Relaxed crystal structures

Ba2OIF (Cmme), relaxed in r2SCAN+rVV10:
{"group": "Cmme", "cell": {"a": 6.297, "b": 14.055, "c": 6.308}, "sites": [["Ba", "8m", 0, 0.0895, 0.2281], ["O", "4a", 0.25, 0, 0], ["I", "4g", 0, 0.25, 0.7465], ["F", "4b", 0.25, 0, 0.5]]}

BaNiO3 (P63/mmc), relaxed in r2SCAN+rVV10:
{"group": "P6_3/mmc", "cell": {"a": 5.616, "c": 4.758}, "sites": [["Ba", "2d", "1/3", "2/3", 0.75], ["Ni", "2a", 0, 0, 0], ["O", "6h", 0.1477, 0.2954, 0.25]]}

Ba(NO2)Cl (Pmmn), relaxed in r2SCAN+rVV10:
{"group": "Pmmn", "origin": 2, "cell": {"a": 5.348, "b": 4.792, "c": 7.277}, "sites": [["Ba", "2a", 0.25, 0.25, 0.2436], ["Cl", "2b", 0.25, 0.75, 0.9705], ["N", "2a", 0.25, 0.25, 0.7071], ["O", "4f", 0.4484, 0.25, 0.6124]]}

Ba2CrO4F2 (C2), relaxed in r2SCAN+rVV10:
{"group": "C2", "cell": {"a": 16.103, "b": 4.478, "c": 4.49, "beta": 96.62}, "sites": [["Ba", "4c", 0.1578, 0.715, 0.7149], ["Cr", "2a", 0, 0.0645, 0], ["O", "4c", 0.0553, 0.2589, 0.7869], ["O", "4c", 0.066, 0.8453, 0.204], ["F", "4c", 0.2519, 0.7129, 0.2542]]}

BaNiO2 (Cmcm), relaxed in r2SCAN+rVV10:
{"group": "Cmcm", "cell": {"a": 5.669, "b": 9.228, "c": 4.718}, "sites": [["Ba", "4c", 0, 0.3448, 0.25], ["Ni", "4a", 0, 0, 0], ["O", "8g", 0.2205, 0.0805, 0.25]]}

Ba2NiPtO6 (P-3m1), relaxed in r2SCAN+rVV10:
{"group": "P-3m1", "cell": {"a": 5.633, "c": 5.11}, "sites": [["Ba", "2d", "1/3", "2/3", 0.781], ["Ni", "1a", 0, 0, 0], ["Pt", "1b", 0, 0, 0.5], ["O", "6i", 0.1507, 0.3014, 0.2295]]}
